Relaxed surfaces of LiS6Nb10C15Ta6Ti2 (P31m)

Miller indices refer to the conventional cell with roughly a = 5.5 Å, c = 19.7 Å. A slab's termination, or an adsorbate's site, needn't be the most stable one. Unless it was free, the lattice is the bulk crystal's, which may come from another functional.

A (0001) slab (30 C, 2 Li, 20 Nb, 12 S, 12 Ta and 4 Ti atoms), relaxed in r2SCAN with the first 54 atoms held:
80
Lattice="5.4797 0 0 0 9.4911 0 0 0 34.6576" pbc="T T F"
C 1.827 0 12.155
C 4.566 1.582 12.155
C 1.826 3.163 12.155
C 4.567 4.746 12.155
C 1.826 6.328 12.155
C 4.566 7.909 12.155
Nb 3.653 0 13.413
Nb 0.913 1.582 13.413
Nb 3.653 3.164 13.413
Nb 0.913 4.746 13.413
Nb 3.653 6.327 13.413
Nb 0.913 7.909 13.413
C 0 0 14.722
C 2.74 1.582 14.722
C 0 3.164 14.722
C 2.74 4.746 14.722
C 0 6.327 14.722
C 2.74 7.909 14.722
Ta 1.826 0 16.072
Ta 4.567 1.582 16.072
Ta 1.827 3.164 16.072
Ta 4.566 4.746 16.072
Ta 1.827 6.327 16.072
Ta 4.567 7.91 16.072
C 0 0 17.407
C 2.74 1.582 17.401
C 0 3.164 17.401
C 2.74 4.746 17.407
C 0 6.327 17.401
C 2.74 7.909 17.401
Ta 3.648 0 18.632
Ta 0.916 1.587 18.632
Ta 3.656 3.159 18.632
Ta 0.908 4.746 18.632
Ta 3.656 6.332 18.632
Ta 0.916 7.904 18.632
C 1.841 0 19.916
C 4.559 1.594 19.916
C 1.819 3.151 19.916
C 4.581 4.746 19.916
C 1.819 6.34 19.916
C 4.559 7.897 19.916
Ti 2.74 1.582 21.236
Ti 0 3.164 21.236
Ti 0 6.327 21.236
Ti 2.74 7.909 21.236
Nb 0 0 21.265
Nb 2.74 4.746 21.265
C 3.63 0 22.44
C 0.925 1.602 22.44
C 3.665 3.144 22.44
C 0.89 4.746 22.44
C 3.665 6.347 22.44
C 0.925 7.889 22.44
Li 5.471 0 7.785
S 1.848 0 9.191
S 4.555 1.608 9.196
S 1.826 3.169 9.198
S 4.57 4.746 9.202
S 1.826 6.322 9.198
S 4.555 7.883 9.196
Nb 5.478 0 10.869
Nb 2.732 1.587 10.866
Nb 0.008 3.169 10.864
Nb 2.742 4.746 10.858
Nb 0.008 6.322 10.864
Nb 2.732 7.904 10.866
Nb 1.835 0 23.718
Nb 4.57 1.581 23.716
Nb 1.817 3.153 23.714
Nb 4.569 4.746 23.711
Nb 1.817 6.338 23.714
Nb 4.57 7.91 23.716
S 3.661 0 25.379
S 0.917 1.573 25.382
S 3.66 3.137 25.388
S 0.885 4.746 25.392
S 3.66 6.354 25.388
S 0.917 7.918 25.382
Li 2.741 4.746 26.803

A (11-20) slab (60 C, 4 Li, 40 Nb, 24 S, 24 Ta and 8 Ti atoms), relaxed in r2SCAN with the first 80 atoms held:
160
Lattice="9.4911 0 0 0 19.7576 0 0 0 28.6091" pbc="T T F"
Nb 1.582 5.985 12.017
Nb 4.746 5.985 12.017
Nb 7.909 5.985 12.017
Ta 1.587 11.204 12.02
Ta 4.746 11.204 12.011
Ta 7.904 11.204 12.02
C 1.602 15.012 12.028
C 4.746 15.012 11.994
C 7.889 15.012 12.028
S 1.582 17.953 12.017
S 4.746 17.953 12.017
S 7.909 17.953 12.017
S 0 1.77 12.94
S 3.155 1.77 12.925
S 6.336 1.77 12.925
C 0 4.727 12.93
C 3.163 4.727 12.93
C 6.328 4.727 12.93
Ta 0 8.644 12.93
Ta 3.164 8.644 12.93
Ta 6.327 8.644 12.93
C 0 12.488 12.945
C 3.151 12.488 12.923
C 6.34 12.488 12.923
Nb 0 16.284 12.94
Nb 3.155 16.284 12.925
Nb 6.336 16.284 12.925
Li 4.746 0.022 13.843
Nb 1.582 3.435 13.843
Nb 4.746 3.439 13.843
Nb 7.909 3.435 13.843
C 1.582 7.294 13.843
C 4.746 7.294 13.843
C 7.909 7.294 13.843
C 1.582 9.973 13.843
C 4.746 9.979 13.843
C 7.909 9.973 13.843
Ti 1.582 13.808 13.843
Nb 4.746 13.837 13.843
Ti 7.909 13.808 13.843
C 0 15.012 14.734
Nb 0 5.985 14.757
Nb 3.164 5.985 14.757
Nb 6.327 5.985 14.757
Ta 0 11.204 14.751
Ta 3.159 11.204 14.759
Ta 6.332 11.204 14.759
C 3.144 15.012 14.768
C 6.347 15.012 14.768
S 0 17.953 14.757
S 3.164 17.953 14.757
S 6.327 17.953 14.757
S 1.591 1.77 15.665
S 4.746 1.77 15.68
S 7.901 1.77 15.665
C 1.582 4.727 15.67
C 4.746 4.727 15.67
C 7.909 4.727 15.67
Ta 1.582 8.644 15.67
Ta 4.746 8.644 15.67
Ta 7.91 8.644 15.67
C 1.594 12.488 15.663
C 4.746 12.488 15.684
C 7.897 12.488 15.663
Nb 1.59 16.284 15.665
Nb 4.746 16.284 15.679
Nb 7.901 16.284 15.665
Li 0 0.022 16.583
Nb 0 3.439 16.583
Nb 3.164 3.435 16.583
Nb 6.327 3.435 16.583
C 0 7.294 16.583
C 3.164 7.294 16.583
C 6.327 7.294 16.583
C 0 9.979 16.583
C 3.164 9.973 16.583
C 6.327 9.973 16.583
Nb 0 13.837 16.583
Ti 3.164 13.808 16.583
Ti 6.327 13.808 16.583
Ta 0 8.676 7.777
Ta 3.164 8.678 7.778
Ta 6.327 8.678 7.778
C 1.582 7.304 8.359
C 4.746 7.306 8.359
C 7.91 7.304 8.359
C 1.581 10.085 8.354
C 4.746 10.088 8.353
C 7.91 10.085 8.354
Nb 0 6.12 9.397
Nb 3.166 6.117 9.399
Nb 6.325 6.117 9.399
Ta 0 11.211 9.406
Ta 3.165 11.22 9.412
Ta 6.326 11.22 9.412
S 1.57 1.897 9.943
S 7.921 1.897 9.943
S 4.746 1.968 9.898
C 1.584 4.789 10.145
C 4.746 4.798 10.146
C 7.907 4.789 10.145
Ta 1.582 8.666 10.223
Ta 4.746 8.668 10.223
Ta 7.909 8.666 10.223
C 1.595 12.533 10.219
C 4.746 12.527 10.239
C 7.896 12.533 10.219
Nb 0 3.432 10.973
Nb 3.164 3.428 10.972
Nb 6.327 3.428 10.972
Li 0 0.045 11.118
C 0 7.305 11.103
C 3.165 7.305 11.104
C 6.327 7.305 11.104
C 0 10.015 11.085
C 3.163 10.01 11.086
C 6.328 10.01 11.086
Nb 0 13.731 11.267
Ti 3.167 13.719 11.256
Ti 6.324 13.719 11.256
Nb 1.582 6 17.342
Nb 4.746 6.003 17.342
Nb 7.909 6 17.342
Ta 4.746 11.275 17.348
Ta 1.583 11.282 17.353
Ta 7.909 11.282 17.353
C 1.605 14.982 17.531
C 4.746 14.967 17.523
C 7.886 14.982 17.531
S 1.577 17.914 17.618
S 4.746 17.893 17.611
S 7.914 17.914 17.618
C 0 4.874 18.425
C 3.158 4.871 18.422
C 6.333 4.871 18.422
C 0 12.403 18.365
C 3.15 12.395 18.353
C 6.341 12.395 18.353
Nb 0 16.24 18.535
Nb 3.145 16.244 18.546
Nb 6.346 16.244 18.546
S 0 1.862 18.661
S 3.174 1.866 18.714
S 6.317 1.866 18.714
Nb 1.574 3.672 19.148
Nb 7.917 3.672 19.148
Ti 1.588 13.668 19.143
Nb 4.746 13.672 19.141
Ti 7.904 13.668 19.143
Nb 4.746 3.694 19.155
Li 4.746 19.613 19.256
C 0 14.719 20.254
C 3.145 14.724 20.276
C 6.346 14.724 20.276
S 0 17.717 20.66
S 3.173 17.732 20.686
S 6.318 17.732 20.686
Nb 1.569 15.889 21.034
Nb 4.746 15.884 21.046
Nb 7.923 15.889 21.034

A (11-22) slab (60 C, 4 Li, 40 Nb, 24 S, 24 Ta and 8 Ti atoms), relaxed in r2SCAN with the first 71 atoms held:
160
Lattice="9.4911 0 0 0 20.5035 0 0 0 27.7334" pbc="T T F"
C 0 13.99 11.717
C 3.151 13.985 11.696
C 6.34 13.985 11.696
S 1.591 2.925 11.923
S 4.746 2.929 11.937
S 7.901 2.925 11.923
S 0 19.741 12.003
S 3.164 19.741 12.003
S 6.327 19.741 12.003
Ti 1.582 15.502 12.231
Nb 4.746 15.53 12.223
Ti 7.909 15.502 12.231
Nb 0 4.779 12.362
Nb 3.164 4.774 12.363
Nb 6.327 4.774 12.363
Nb 1.582 7.475 12.561
Nb 4.746 7.475 12.561
Nb 7.909 7.475 12.561
Ta 0 10.282 12.73
Ta 3.164 10.282 12.731
Ta 6.327 10.282 12.731
C 0 16.9 12.767
C 3.144 16.91 12.8
C 6.347 16.91 12.8
Li 0 1.486 13.275
C 1.582 11.807 13.256
C 4.746 11.813 13.254
C 7.909 11.807 13.256
Nb 1.59 18.376 13.324
Nb 4.746 18.379 13.338
Nb 7.901 18.376 13.324
C 0 6.508 13.778
C 3.163 6.507 13.778
C 6.328 6.507 13.778
Ta 0 13.235 13.801
Ta 3.159 13.238 13.81
Ta 6.332 13.238 13.81
C 1.582 9.225 13.972
C 4.746 9.225 13.972
C 7.909 9.225 13.972
C 1.594 14.717 14.337
C 7.897 14.717 14.337
C 4.746 14.723 14.358
S 0 3.661 14.578
S 3.155 3.657 14.563
S 6.336 3.657 14.563
S 1.582 20.473 14.643
S 4.746 20.473 14.643
S 7.909 20.473 14.643
Ti 3.164 16.234 14.871
Ti 6.327 16.234 14.871
Nb 0 16.262 14.863
Nb 1.582 5.507 15.003
Nb 4.746 5.511 15.002
Nb 7.909 5.507 15.003
Nb 0 8.208 15.202
Nb 3.164 8.208 15.202
Nb 6.327 8.208 15.202
Ta 1.582 11.015 15.371
Ta 4.746 11.015 15.371
Ta 7.91 11.015 15.371
C 1.602 17.642 15.44
C 4.746 17.633 15.407
C 7.889 17.642 15.44
Li 4.746 2.218 15.915
C 0 12.545 15.894
C 3.164 12.539 15.896
C 6.327 12.539 15.896
Nb 0 19.112 15.978
Nb 3.155 19.108 15.965
Nb 6.336 19.108 15.965
Ta 0 8.922 7.786
Ta 3.164 8.925 7.786
Ta 6.327 8.925 7.786
C 1.581 10.429 7.971
C 4.746 10.432 7.969
C 7.91 10.429 7.971
C 1.582 7.746 8.712
C 4.746 7.748 8.711
C 7.909 7.746 8.712
Ta 0 11.798 8.696
Ta 3.167 11.811 8.697
Ta 6.324 11.811 8.697
C 1.598 13.284 9.096
C 4.746 13.29 9.117
C 7.893 13.284 9.096
S 1.58 18.752 9.097
S 7.911 18.752 9.097
S 4.746 18.956 9.198
Nb 0 14.706 9.769
Ti 3.161 14.692 9.759
Ti 6.33 14.692 9.759
Nb 0 6.872 10.024
Nb 3.165 6.872 10.024
Nb 6.327 6.872 10.024
Ta 1.582 9.558 10.14
Ta 4.746 9.56 10.14
Ta 7.909 9.558 10.14
C 4.746 16.142 10.122
C 1.587 16.124 10.161
C 7.905 16.124 10.161
Nb 3.162 17.649 10.537
Nb 6.329 17.649 10.537
C 0 11.11 10.624
C 3.166 11.106 10.624
C 6.325 11.106 10.624
Nb 0 17.65 10.56
Li 4.746 0.657 10.699
C 1.584 5.803 11.121
C 4.746 5.8 11.119
C 7.907 5.803 11.121
Ta 1.595 12.522 11.25
Ta 4.746 12.534 11.245
Ta 7.896 12.522 11.25
C 0 8.486 11.336
C 3.164 8.485 11.337
C 6.327 8.485 11.337
Ta 1.583 14.01 16.289
Ta 4.746 14.006 16.285
Ta 7.908 14.01 16.289
C 1.585 7.264 16.48
C 4.746 7.267 16.482
C 7.906 7.264 16.48
C 0 9.988 16.557
C 3.164 9.985 16.555
C 6.327 9.985 16.555
C 0 15.376 16.95
C 3.15 15.365 16.938
C 6.341 15.365 16.938
S 4.746 4.448 17.319
S 1.603 4.454 17.303
S 7.888 4.454 17.303
Ti 1.588 16.818 17.345
Nb 4.746 16.827 17.332
Ti 7.903 16.818 17.345
S 3.172 0.641 17.625
S 6.319 0.641 17.625
S 0 0.646 17.652
Nb 1.581 8.968 17.686
Nb 4.746 8.972 17.687
Nb 7.911 8.968 17.686
Nb 0 6.302 17.771
Nb 3.17 6.296 17.782
Nb 6.321 6.296 17.782
C 0 18.155 18.088
C 3.146 18.154 18.097
C 6.345 18.154 18.097
Li 0 3.017 18.288
Nb 1.586 19.487 18.498
Nb 4.746 19.494 18.502
Nb 7.905 19.487 18.498
C 0 8.221 19.061
C 3.159 8.227 19.064
C 6.332 8.227 19.064
Nb 1.584 7.289 20.11
Nb 4.746 7.297 20.113
Nb 7.907 7.289 20.11
S 0 5.404 20.183
S 3.167 5.43 20.217
S 6.324 5.43 20.217

A (11-21) slab (60 C, 4 Li, 40 Nb, 24 S, 24 Ta and 8 Ti atoms), relaxed in r2SCAN with the first 68 atoms held:
160
Lattice="9.4911 0 0 -4.7456 19.9467 0 0 0 27.8448" pbc="T T F"
Ta -1.587 11.976 11.625
Ta 1.587 11.976 11.625
Ta 4.746 11.975 11.616
Nb 0 4.159 11.784
Nb 3.164 4.155 11.784
Nb 6.327 4.155 11.784
Nb -3.155 17.133 11.824
Nb 0 17.135 11.838
Nb 3.155 17.133 11.824
Li 0 0.774 12.253
Nb -1.582 6.806 12.339
Nb 1.582 6.806 12.339
Nb 4.746 6.806 12.339
C -3.151 13.372 12.343
C 3.151 13.372 12.343
C 0 13.375 12.365
Ta 0 9.566 12.878
Ta 3.164 9.566 12.878
Ta 6.327 9.566 12.878
Ti -1.582 14.806 13.074
Ti 1.582 14.806 13.074
Nb 4.746 14.835 13.069
C 0 5.686 13.416
C 3.163 5.686 13.416
C 6.328 5.686 13.416
S -3.164 19.038 13.409
S 0 19.038 13.409
S 3.164 19.038 13.409
C -1.582 11.008 13.6
C 1.582 11.008 13.6
C 4.746 11.013 13.599
S 0 2.758 13.832
S 3.155 2.756 13.817
S 6.336 2.756 13.817
C -3.144 16.126 13.824
C 0 16.121 13.79
C 3.144 16.126 13.824
C -1.582 8.354 13.968
C 1.582 8.354 13.968
C 4.746 8.354 13.968
Ta 0 12.351 14.33
Ta 3.159 12.352 14.339
Ta 6.332 12.352 14.339
Nb 1.582 4.531 14.498
Nb 4.746 4.536 14.498
Nb 7.909 4.531 14.498
Nb -1.59 17.509 14.538
Nb 1.59 17.509 14.538
Nb 4.746 17.511 14.552
Li 4.746 1.151 14.967
Nb 0 7.182 15.053
Nb 3.164 7.182 15.053
Nb 6.327 7.182 15.053
C -1.594 13.749 15.057
C 1.594 13.749 15.057
C 4.746 13.752 15.078
Ta -1.582 9.942 15.592
Ta 1.582 9.942 15.592
Ta 4.746 9.942 15.592
Ti -3.164 15.182 15.787
Nb 0 15.211 15.783
Ti 3.164 15.182 15.787
C 1.582 6.062 16.13
C 4.746 6.062 16.13
C 7.909 6.062 16.13
S -1.582 19.414 16.123
S 1.582 19.414 16.123
S 4.746 19.414 16.123
Ta 0 8.87 7.773
Ta 3.164 8.872 7.774
Ta 6.327 8.872 7.774
C -1.581 10.342 8.154
C 1.581 10.342 8.154
C 4.746 10.345 8.152
C -1.582 7.59 8.544
C 1.582 7.59 8.544
C 4.746 7.592 8.543
Ta 0 11.604 9.035
Ta 3.165 11.616 9.039
Ta 6.326 11.616 9.039
Nb 0 6.567 9.733
Nb 3.166 6.565 9.735
Nb 6.325 6.565 9.735
C -1.598 13.027 9.652
C 1.598 13.027 9.652
C 4.746 13.028 9.676
Ta -1.582 9.204 10.196
Ta 1.582 9.204 10.196
Ta 4.746 9.205 10.196
Ti -3.165 14.34 10.524
Ti 3.165 14.34 10.524
Nb 0 14.357 10.531
S -1.581 18.384 10.491
S 1.581 18.384 10.491
S 4.746 18.516 10.584
C 1.584 5.379 10.695
C 4.746 5.383 10.69
C 7.907 5.379 10.695
S 1.573 2.516 10.925
S 7.918 2.516 10.925
S 4.746 2.577 10.874
C 0 10.662 10.867
C 3.164 10.657 10.868
C 6.327 10.657 10.868
C -1.583 15.689 11.139
C 1.583 15.689 11.139
C 4.746 15.695 11.111
C 0 7.979 11.256
C 3.164 7.981 11.258
C 6.327 7.981 11.258
C 0 11.394 16.31
C 3.161 11.388 16.317
C 6.33 11.388 16.317
C 4.746 16.478 16.545
S 1.585 3.161 16.65
S 4.746 3.155 16.647
S 7.906 3.161 16.65
C 0 8.77 16.629
C 3.164 8.765 16.626
C 6.327 8.765 16.626
C -1.606 16.493 16.553
C 1.606 16.493 16.553
Ta -1.583 12.793 16.901
Ta 1.583 12.793 16.901
Ta 4.746 12.787 16.896
Nb 0 4.941 17.323
Nb 3.155 4.942 17.33
Nb 6.336 4.942 17.33
Nb -3.151 17.91 17.339
Nb 0 17.895 17.326
Nb 3.151 17.91 17.339
Nb -1.581 7.592 17.588
Nb 1.581 7.592 17.588
Nb 4.746 7.592 17.587
Li 0 1.456 17.742
C -3.15 14.048 17.728
C 3.15 14.048 17.728
C 0 14.058 17.742
Ti -1.588 15.433 18.327
Ti 1.588 15.433 18.327
Nb 4.746 15.439 18.327
Li 4.746 2.076 18.783
C 0 6.681 18.856
C 3.159 6.677 18.856
C 6.332 6.677 18.856
S -3.169 19.693 19.237
S 0 19.669 19.223
S 3.169 19.693 19.237
C -3.145 16.654 19.279
C 0 16.657 19.259
C 3.145 16.654 19.279
S 0 3.749 19.625
S 3.164 3.766 19.677
S 6.327 3.766 19.677
Nb 1.573 5.624 19.778
Nb 4.746 5.648 19.787
Nb 7.918 5.624 19.778
Nb -1.586 17.916 19.861
Nb 1.586 17.916 19.861
Nb 4.746 17.926 19.868

A (11-23) slab (75 C, 5 Li, 50 Nb, 30 S, 30 Ta and 10 Ti atoms), relaxed in r2SCAN with the first 110 atoms held:
200
Lattice="9.4911 0 0 -4.7456 21.3992 0 0 0 30.3928" pbc="T T F"
C 0 17.359 11.729
C -3.144 17.373 11.761
C 3.144 17.373 11.761
Nb -1.59 18.892 12.1
Nb 1.59 18.892 12.1
Nb 4.746 18.898 12.113
Ta 0 10.787 12.509
Ta 3.164 10.787 12.51
Ta 6.327 10.787 12.51
S 1.591 3.386 12.616
S 4.746 3.392 12.63
S 7.901 3.386 12.616
Nb -1.582 7.981 12.688
Nb 1.582 7.981 12.688
Nb 4.746 7.981 12.688
Nb 0 5.28 12.822
Nb 3.164 5.276 12.824
Nb 6.327 5.276 12.824
C -1.582 12.365 12.842
C 1.582 12.365 12.842
C 4.746 12.371 12.84
Ta 0 13.85 13.208
Ta 3.159 13.853 13.216
Ta 6.332 13.853 13.216
S -1.582 21.137 13.15
S 1.582 21.137 13.15
S 4.746 21.137 13.15
C -1.594 15.386 13.556
C 1.594 15.386 13.556
C 4.746 15.395 13.576
C -1.582 9.891 13.872
C 1.582 9.891 13.872
C 4.746 9.891 13.872
Ti -3.164 16.958 13.899
Nb 0 16.985 13.888
Ti 3.164 16.958 13.899
C 0 7.171 14.015
C 3.163 7.171 14.014
C 6.328 7.171 14.014
Li 0 2.125 14.135
C -1.602 18.425 14.291
C 1.602 18.425 14.291
C 4.746 18.412 14.259
Nb -3.155 19.945 14.63
Nb 3.155 19.945 14.63
Nb 0 19.95 14.643
Ta -1.582 11.84 15.04
Ta 1.582 11.84 15.04
Ta 4.746 11.84 15.039
S 3.155 4.439 15.145
S 6.336 4.439 15.145
S 0 4.444 15.159
Nb 0 9.033 15.218
Nb 3.164 9.033 15.218
Nb 6.327 9.033 15.218
Nb 1.582 6.329 15.354
Nb 4.746 6.333 15.352
Nb 7.909 6.329 15.354
C 0 13.423 15.37
C 3.164 13.418 15.372
C 6.327 13.418 15.372
S 1.582 0.79 15.68
S 4.746 0.79 15.68
S 7.909 0.79 15.68
Ta -1.587 14.906 15.745
Ta 1.587 14.906 15.745
Ta 4.746 14.902 15.738
C -3.151 16.439 16.086
C 0 16.447 16.106
C 3.151 16.439 16.086
C 0 10.944 16.401
C 3.164 10.944 16.401
C 6.327 10.944 16.401
Ti -1.582 18.01 16.429
Ti 1.582 18.01 16.429
Nb 4.746 18.037 16.418
C -1.582 8.223 16.544
C 1.582 8.223 16.544
C 4.746 8.223 16.544
Li 4.746 3.177 16.665
C -3.144 19.477 16.82
C 0 19.464 16.788
C 3.144 19.477 16.82
Nb -1.59 20.997 17.16
Nb 1.59 20.997 17.16
Nb 4.746 21.002 17.173
Ta 0 12.892 17.569
Ta 3.164 12.892 17.569
Ta 6.327 12.892 17.569
S 1.591 5.491 17.675
S 4.746 5.497 17.689
S 7.901 5.491 17.675
Nb -1.582 10.086 17.747
Nb 1.582 10.086 17.747
Nb 4.746 10.086 17.747
Nb 0 7.385 17.882
Nb 3.164 7.381 17.883
Nb 6.327 7.381 17.883
C -1.582 14.47 17.902
C 1.582 14.47 17.902
C 4.746 14.475 17.9
S 0 1.842 18.209
S 3.164 1.842 18.209
S 6.327 1.842 18.209
Ta -3.159 15.958 18.275
Ta 0 15.955 18.267
Ta 3.159 15.958 18.275
C -1.594 17.491 18.615
C 1.594 17.491 18.615
C 4.746 17.499 18.636
Ta 0 8.842 7.773
Ta 3.164 8.844 7.773
Ta 6.327 8.844 7.773
C -1.581 10.356 7.769
C 1.581 10.356 7.769
C 4.746 10.359 7.766
S 4.746 18.616 7.762
S -1.575 18.697 7.81
S 1.575 18.697 7.81
Ta 0 11.809 8.323
Ta 3.166 11.819 8.322
Ta 6.325 11.819 8.322
C -1.597 13.322 8.549
C 1.597 13.322 8.549
C 4.746 13.33 8.573
C -1.582 7.784 8.837
C 1.582 7.784 8.837
C 4.746 7.785 8.835
Ti -3.167 14.799 9.04
Nb 0 14.815 9.049
Ti 3.167 14.799 9.04
C 4.746 16.244 9.212
C -1.584 16.26 9.245
C 1.584 16.26 9.245
Nb -3.148 17.8 9.379
Nb 0 17.81 9.435
Nb 3.148 17.8 9.379
Ta -1.582 9.758 10.029
Ta 1.582 9.758 10.029
Ta 4.746 9.762 10.028
Nb 0 7.074 10.247
Nb 3.164 7.075 10.247
Nb 6.327 7.075 10.247
C 0 11.361 10.32
C 3.166 11.357 10.32
C 6.325 11.357 10.32
S -3.17 19.997 10.541
S 3.17 19.997 10.541
S 0 20.048 10.555
Ta -1.597 12.84 10.768
Ta 1.597 12.84 10.768
Ta 4.746 12.853 10.763
C -3.15 14.356 11.058
C 0 14.363 11.071
C 3.15 14.356 11.058
C 0 8.84 11.347
C 3.164 8.84 11.349
C 6.327 8.84 11.349
Ti -1.588 15.95 11.419
Ti 1.588 15.95 11.419
Nb 4.746 15.972 11.41
C 1.584 6.144 11.462
C 4.746 6.14 11.46
C 7.907 6.144 11.462
Li 4.746 1.139 11.85
Ti -3.161 18.966 18.82
Nb 0 18.972 18.806
Ti 3.161 18.966 18.82
Li 0 4.279 18.923
C -1.581 12.02 18.873
C 1.581 12.02 18.873
C 4.746 12.021 18.874
C 0 9.299 19.135
C 3.16 9.299 19.133
C 6.331 9.299 19.133
C -1.6 20.433 19.383
C 1.6 20.433 19.383
C 4.746 20.425 19.377
Nb 1.579 0.427 19.509
Nb 4.746 0.435 19.504
Nb 7.912 0.427 19.509
Nb 0 11.149 20.115
Nb 3.164 11.148 20.115
Nb 6.327 11.148 20.115
S 0 6.598 20.314
S 3.151 6.611 20.316
S 6.34 6.611 20.316
Nb -1.574 8.501 20.548
Nb 1.574 8.501 20.548
Nb 4.746 8.523 20.537
C -1.585 10.583 21.571
C 1.585 10.583 21.571
C 4.746 10.585 21.575
Li 4.746 5.882 21.885
Nb 0 9.797 22.736
Nb 3.152 9.808 22.736
Nb 6.34 9.808 22.736
S -1.582 7.964 23.077
S 1.582 7.964 23.077
S 4.746 7.956 23.076

A (2-1-11) slab (60 C, 4 Li, 40 Nb, 24 S, 24 Ta and 8 Ti atoms), relaxed in r2SCAN with the first 92 atoms held:
160
Lattice="9.4911 0 0 4.7456 19.9467 0 0 0 29.5286" pbc="T T F"
Ti 3.164 12.924 11.778
Ti 6.327 12.924 11.778
Nb 9.491 12.953 11.782
S 9.491 0.748 11.944
S 3.155 0.75 11.929
S 6.336 0.75 11.929
C 3.163 3.678 12.34
C 6.328 3.678 12.34
C 9.491 3.678 12.34
Ta 4.746 10.22 12.32
Ta 7.904 10.219 12.328
Ta 11.078 10.219 12.328
Li 9.491 18.839 12.598
C 4.746 13.995 12.825
Ta 3.164 7.559 12.878
Ta 6.327 7.559 12.878
Ta 9.491 7.559 12.878
C 7.889 13.99 12.86
C 11.093 13.99 12.86
Nb 1.582 2.273 13.067
Nb 4.746 2.278 13.068
Nb 7.909 2.273 13.067
S 4.746 16.905 13.252
S 7.909 16.905 13.252
S 11.073 16.905 13.252
C 3.151 11.367 13.399
C 6.34 11.367 13.399
C 9.491 11.364 13.421
C 1.582 6.096 13.597
C 4.746 6.096 13.597
C 7.909 6.096 13.597
Nb 6.336 15.127 13.923
Nb 9.491 15.125 13.937
Nb 12.647 15.127 13.923
C 7.909 8.75 13.965
C 11.073 8.75 13.965
C 4.746 8.755 13.966
Nb 3.164 4.673 14.322
Nb 6.327 4.673 14.322
Nb 9.491 4.673 14.322
Ti 7.909 12.548 14.492
Ti 11.073 12.548 14.492
Nb 4.746 12.577 14.496
S 1.591 0.374 14.643
S 7.901 0.374 14.643
S 4.746 0.372 14.658
Ta 3.159 9.842 15.042
Ta 6.332 9.842 15.042
Ta 9.491 9.844 15.033
C 1.582 3.302 15.054
C 4.746 3.302 15.054
C 7.909 3.302 15.054
Li 4.746 18.463 15.312
C 9.491 13.618 15.539
Ta 4.746 7.182 15.592
Ta 7.91 7.182 15.592
Ta 11.073 7.182 15.592
C 6.347 13.613 15.573
C 12.635 13.613 15.573
Nb 3.164 1.897 15.781
Nb 6.327 1.897 15.781
Nb 9.491 1.901 15.782
S 6.327 16.529 15.966
S 9.491 16.529 15.966
S 12.655 16.529 15.966
C 4.746 10.988 16.134
C 7.897 10.991 16.113
C 11.086 10.991 16.113
C 3.164 5.719 16.311
C 6.327 5.719 16.311
C 9.491 5.719 16.311
Nb 7.901 14.751 16.637
Nb 11.081 14.751 16.637
C 3.164 8.373 16.679
C 6.327 8.373 16.679
C 9.491 8.379 16.68
Nb 4.746 14.749 16.651
Nb 1.582 4.297 17.036
Nb 4.746 4.297 17.036
Nb 7.909 4.297 17.036
Ti 3.164 12.171 17.206
Ti 6.327 12.171 17.206
Nb 9.491 12.2 17.21
S 4.746 19.942 17.372
S 7.901 19.944 17.357
S 11.082 19.944 17.357
Ta 4.746 9.467 17.747
C 3.163 2.926 17.768
C 6.328 2.926 17.768
C 9.491 2.926 17.768
Ta 7.904 9.466 17.756
Ta 11.078 9.466 17.756
Ta 3.164 8.281 7.791
Ta 6.327 8.281 7.791
Ta 9.491 8.283 7.789
C 4.746 6.846 8.195
C 7.909 6.845 8.194
C 11.073 6.845 8.194
C 4.746 9.602 8.545
C 7.91 9.602 8.544
C 11.072 9.602 8.544
S 1.577 1.299 8.955
S 4.746 1.332 8.97
S 7.914 1.299 8.955
Nb 3.164 5.532 9.077
Nb 6.327 5.532 9.077
Nb 9.491 5.544 9.073
C 1.584 4.112 9.615
C 4.746 4.118 9.62
C 7.907 4.112 9.615
Ta 3.165 10.594 9.741
Ta 6.326 10.594 9.741
Ta 9.491 10.59 9.733
Li 4.746 19.669 9.769
Nb 3.17 2.659 10.224
Nb 6.321 2.659 10.224
Nb 9.491 2.687 10.222
Ta 4.746 7.954 10.212
Ta 7.908 7.955 10.211
Ta 11.074 7.955 10.211
C 4.746 11.817 10.698
C 7.894 11.832 10.67
C 11.088 11.832 10.67
C 3.164 6.472 10.911
C 6.327 6.472 10.911
C 9.491 6.474 10.91
C 3.164 9.168 11.238
C 6.327 9.168 11.238
C 9.491 9.176 11.235
Nb 1.581 5.011 11.682
Nb 4.746 5.009 11.679
Nb 7.91 5.011 11.682
Li 9.491 17.942 17.862
Nb 1.579 1.626 18.29
Nb 4.746 1.632 18.285
Nb 7.912 1.626 18.29
C 4.746 13.177 18.301
C 7.885 13.194 18.311
C 11.098 13.194 18.311
C 3.149 10.464 18.837
C 6.342 10.464 18.837
C 9.491 10.48 18.84
S 4.746 16.064 18.812
S 7.914 16.086 18.811
S 11.068 16.086 18.811
Nb 6.336 14.308 19.494
Nb 9.491 14.295 19.484
Nb 12.646 14.308 19.494
Nb 4.746 11.675 19.738
Ti 7.905 11.669 19.738
Ti 11.078 11.669 19.738
C 9.491 12.548 20.976
C 3.146 12.552 21.001
C 6.345 12.552 21.001
S 6.33 15.459 21.824
S 9.491 15.456 21.794
S 12.652 15.459 21.824
Nb 4.746 13.607 21.922
Nb 7.916 13.593 21.915
Nb 11.066 13.593 21.915
